Relaxed structures from a DFT study of interstitial H in amorphous In-Ga-Zn oxide (In:Ga:Zn = 4:1:1)

They can include metastable forms and reference structures, such as a clean host or a free molecule. Learned potentials proposed many of the starting structures, and made any amorphous part.

A periodic cell (Ga12HIn48O102Zn12, charge -1), relaxed in HSE06:
175
Lattice="13.2307 0 0 0 13.2307 0 0 0 13.2307" pbc="T T T"
O 5.986 7.089 0.009
Ga 2.646 9.848 0.122
In 8.105 0.273 0.193
O 11.068 4.546 0.205
O 0.852 9.571 0.326
O 6.429 12.34 0.257
Ga 10.983 2.767 0.396
In 7.3 8.698 0.45
O 3.557 1.996 0.639
In 9.517 5.961 0.564
Ga 12.77 8.219 0.88
In 13.008 11.273 0.963
In 7.147 3.737 1.115
O 11.571 9.691 1.106
O 8.739 10.061 1.105
In 4.762 5.945 1.228
O 1.252 12.727 1.156
In 1.991 3.303 1.409
O 11.174 7.031 1.435
O 11.699 12.885 1.454
O 0.84 5.084 1.596
O 3.486 10.307 1.643
Zn 5.214 11.558 1.564
O 3.813 12.871 1.573
O 8.397 7.428 1.926
H 9.735 1.548 1.987
O 10.488 2.134 2.121
O 8.809 4.534 2.112
O 3.427 4.655 2.147
Ga 4.576 1.164 2.232
O 6.216 9.911 2.178
O 6.169 2.236 2.263
Zn 1.991 6.431 2.342
In 10.061 8.762 2.267
In 0.237 0.985 2.362
O 3.684 7.35 2.35
O 8.488 13.131 2.369
O 0.392 7.641 2.476
O 6.195 5.184 2.587
Zn 2.441 11.759 2.731
In 7.815 11.083 2.827
In 4.47 9.094 3.052
In 10.497 12.564 3.117
O 12.047 4.109 3.168
O 0.551 10.846 3.157
In 11.952 6.196 3.299
O 5.706 13.036 3.33
O 3.627 2.221 3.433
In 7.97 6.103 3.466
O 9.763 10.575 3.568
In 10.144 3.631 3.749
In 4.827 3.953 3.686
In 7.189 1.204 3.933
O 11.361 8.245 3.88
O 12.177 0.235 4.045
In 0.094 9.041 4.038
O 1.684 13.22 3.977
O 9.967 5.68 4.306
O 3.641 10.64 4.285
O 8.546 2.642 4.612
Zn 13.021 3.836 4.849
O 8.463 7.959 4.91
O 5.313 8.457 4.888
O 7.025 10.995 4.862
In 2.575 1.55 5.033
O 13.224 5.808 4.951
In 0.259 12.017 4.956
O 9.622 13.117 5.003
O 5.978 2.753 5.069
O 4.018 5.216 5.087
In 5.137 11.979 5.079
O 1.57 8.173 5.238
O 7.326 5.421 5.335
In 10.34 9.288 5.389
Zn 4.643 6.859 5.547
O 12.286 10.24 5.594
O 0.88 2.495 5.704
O 11.372 2.983 5.676
In 11.222 0.922 5.851
Ga 7.53 3.661 5.851
In 7.074 9.127 5.852
O 3.883 0.177 6.013
O 6.716 0.226 5.98
In 3.072 9.451 6.013
In 9.148 6.28 6.218
Ga 0.976 6.677 6.193
In 8.346 12.194 6.302
O 1.564 10.976 6.483
O 8.943 10.207 6.635
O 10.559 7.675 6.749
In 5.341 1.678 6.784
O 3.444 2.695 6.763
Zn 3.577 4.633 6.827
O 12.595 12.848 6.804
O 4.456 10.855 6.912
O 9.23 4.27 7.041
O 3.587 7.663 7.039
O 1.629 5.14 7.13
Zn 12.914 10.785 7.45
In 2.797 12.31 7.45
O 6.842 3.356 7.59
O 10.273 1.398 7.707
In 1.448 2.793 7.676
In 11.027 3.348 7.74
O 0.326 7.267 7.868
O 6.515 8.95 7.865
O 8.074 6.322 8.153
O 1.944 0.814 8.334
In 11.66 7.813 8.398
O 8.784 12.234 8.388
O 4.347 5.036 8.528
O 12.084 5.091 8.473
Zn 9.5 10.368 8.538
Ga 8.117 4.497 8.587
O 11.512 9.916 8.63
Ga 0.728 5.53 8.749
In 12.977 0.29 8.791
O 5.286 1.21 8.812
O 12.791 2.33 8.8
In 5.162 10.353 8.793
In 3.85 6.973 8.98
Ga 7.48 7.833 8.99
Zn 5.434 3.497 9.139
Ga 9.703 0.43 9.151
O 0.448 11.654 9.177
O 3.488 11.893 9.359
Zn 6.814 0.153 9.473
O 1.543 3.857 9.495
O 8.89 8.856 9.571
O 9.73 4.01 9.764
O 4.077 8.89 9.799
In 3.439 0.893 9.93
O 1.883 6.416 9.995
O 6.255 11.628 9.986
O 8.309 1.206 10.08
O 7.045 4.131 10.147
Ga 11.171 5.131 10.124
O 11.241 13.22 10.071
O 10.923 6.963 10.183
Zn 2.123 10.939 10.335
O 6.551 7.328 10.449
O 0.882 9.483 10.455
In 12.354 10.617 10.532
O 4.17 2.931 10.618
In 2.95 4.624 10.884
Ga 9.797 8.208 11.048
In 0.422 2.701 11.051
O 12.528 4.515 11.125
O 4.36 6.097 11.094
O 1.731 1.032 11.233
In 8.48 2.938 11.311
In 1.383 7.84 11.438
O 10.799 9.642 11.502
In 6.495 5.599 11.629
In 4.913 8.154 11.621
O 4.471 0.372 11.721
In 5.341 11.659 11.851
O 3.08 11.25 12.159
O 12.59 11.818 12.182
In 11.286 0.177 12.251
In 5.018 2.337 12.438
O 1.64 3.953 12.424
O 5.923 9.745 12.418
O 8.896 7.584 12.488
O 8.198 4.701 12.613
O 13.136 7.139 12.641
O 3.053 8.225 12.581
O 9.545 12.339 12.576
O 9.685 1.837 12.691
O 12.384 1.95 12.671
O 7.066 2.053 12.783
In 2.648 0.118 12.988
Zn 10.117 10.577 13.027
O 5.464 4.338 13.1
In 13.045 5.126 13.068

A periodic cell (Ga12In48O102Zn12), relaxed in r2SCAN:
174
Lattice="13.2307 0 0 0 13.2307 0 0 0 13.2307" pbc="T T T"
Ga 2.616 9.859 0.139
In 8.085 0.274 0.232
O 10.977 4.559 0.202
O 0.82 9.575 0.298
O 6.319 12.441 0.282
In 7.316 8.763 0.392
In 9.46 5.996 0.509
O 3.47 2.011 0.555
Ga 10.805 2.811 0.58
Ga 12.748 8.19 0.825
In 2.342 3.642 0.974
In 13.007 11.263 0.987
In 7.111 3.732 1.087
O 11.566 9.662 1.07
O 8.746 10.104 1.087
In 4.842 6.078 1.205
O 0.971 13.061 1.212
O 11.359 12.591 1.348
O 11.161 7.02 1.386
O 0.898 4.986 1.511
O 3.632 12.906 1.532
Zn 5.131 11.643 1.588
O 3.433 10.368 1.662
O 8.389 7.431 1.877
In 12.624 0.995 1.97
O 8.83 4.451 2.048
O 6.16 9.923 2.09
Ga 4.439 1.169 2.242
O 10.638 1.935 2.212
O 6.023 2.274 2.239
O 3.489 4.831 2.156
Zn 1.993 6.443 2.33
O 3.657 7.435 2.261
In 10.059 8.777 2.252
O 0.391 7.582 2.415
O 8.285 13.076 2.418
O 6.223 5.212 2.553
In 7.756 11.007 2.837
Zn 2.438 11.777 2.823
O 12.096 4.078 3.079
In 4.454 9.123 3.052
O 0.561 10.841 3.072
In 10.289 12.635 3.129
O 3.455 2.312 3.332
In 11.897 6.178 3.265
O 5.509 13.073 3.317
In 7.993 6.09 3.433
O 9.717 10.557 3.585
In 10.169 3.518 3.669
In 4.827 3.95 3.651
O 12.144 0.221 3.933
In 7.119 1.192 3.879
O 11.376 8.234 3.851
In 0.123 9.02 3.98
O 1.849 13.043 4.197
O 9.971 5.613 4.252
O 3.63 10.604 4.317
O 8.502 2.634 4.556
Zn 13.031 3.836 4.787
O 5.388 8.425 4.824
O 13.203 5.795 4.883
O 8.5 7.959 4.859
O 6.987 11.007 4.855
In 0.227 12.012 4.907
In 2.583 1.54 5.018
O 5.939 2.748 5.027
O 9.619 13.138 5.045
O 4.029 5.21 5.078
O 1.648 8.128 5.131
In 5.091 11.983 5.103
O 7.298 5.442 5.312
In 10.354 9.309 5.364
Zn 4.764 6.82 5.473
O 12.315 10.232 5.546
O 0.831 2.455 5.625
O 11.366 3.009 5.617
In 11.257 0.943 5.818
Ga 7.52 3.664 5.794
In 7.102 9.127 5.831
O 6.709 0.241 5.937
O 3.909 0.208 6.079
Ga 0.991 6.672 6.089
In 3.092 9.397 6.05
In 9.172 6.28 6.172
In 8.323 12.207 6.32
O 1.55 10.872 6.526
O 8.945 10.213 6.636
O 3.436 2.744 6.729
O 10.578 7.683 6.717
In 5.339 1.695 6.775
Zn 3.607 4.688 6.844
O 12.602 12.844 6.76
O 4.444 10.859 6.917
O 9.216 4.272 6.986
O 1.635 5.146 7.031
O 3.723 7.605 7.016
Zn 12.945 10.74 7.437
In 2.741 12.293 7.421
O 6.822 3.383 7.541
In 1.427 2.827 7.576
O 10.279 1.412 7.669
In 11.02 3.379 7.701
O 0.36 7.327 7.749
O 6.515 8.993 7.842
O 8.107 6.349 8.118
O 1.918 0.842 8.294
In 11.689 7.811 8.371
O 8.797 12.25 8.409
Ga 8.105 4.516 8.538
O 12.104 5.161 8.457
Zn 9.529 10.391 8.533
O 4.296 4.992 8.624
Ga 0.772 5.625 8.642
O 11.522 9.925 8.621
O 12.774 2.359 8.728
In 12.982 0.302 8.757
O 5.31 1.249 8.822
In 5.186 10.423 8.797
Ga 7.509 7.871 8.936
In 4.158 7.047 8.971
Ga 9.715 0.473 9.133
Zn 5.457 3.407 9.117
O 0.456 11.662 9.155
O 1.512 3.904 9.38
O 3.475 11.933 9.356
Zn 6.845 0.183 9.473
O 8.89 8.882 9.574
O 9.716 4.043 9.696
O 4.016 9.002 9.801
In 3.406 0.893 9.89
O 1.913 6.458 9.902
O 8.312 1.276 10.026
O 6.261 11.693 10.009
O 11.259 0.094 10.086
O 7.025 4.145 10.103
Ga 11.164 5.148 10.089
O 10.974 6.986 10.203
O 6.314 7.285 10.176
Zn 2.165 10.872 10.292
O 0.879 9.475 10.449
In 12.383 10.657 10.545
O 4.145 2.909 10.588
In 3.016 4.679 10.639
In 0.453 2.753 10.881
Ga 9.84 8.255 11.037
O 1.618 1.054 11.183
O 12.363 4.323 11.163
O 4.322 6.155 11.18
In 8.497 2.981 11.28
In 1.412 7.804 11.399
O 10.813 9.701 11.515
In 6.431 5.61 11.565
In 4.876 8.228 11.614
O 4.359 0.391 11.724
In 5.284 11.717 11.858
O 1.654 4.063 12.225
O 2.992 11.285 12.175
O 12.615 11.906 12.193
In 11.221 0.222 12.254
O 5.949 9.802 12.344
In 5.03 2.307 12.392
O 8.845 7.609 12.404
O 9.442 12.359 12.45
O 9.721 1.869 12.636
O 8.139 4.737 12.564
O 13.145 7.088 12.603
O 3.043 8.246 12.603
O 7.079 2.066 12.774
In 2.471 0.129 12.972
In 12.954 5.075 13.047
Zn 10.14 10.669 13.045
O 5.397 4.335 13.089
O 6.045 7.137 13.142
O 12.406 1.927 13.206
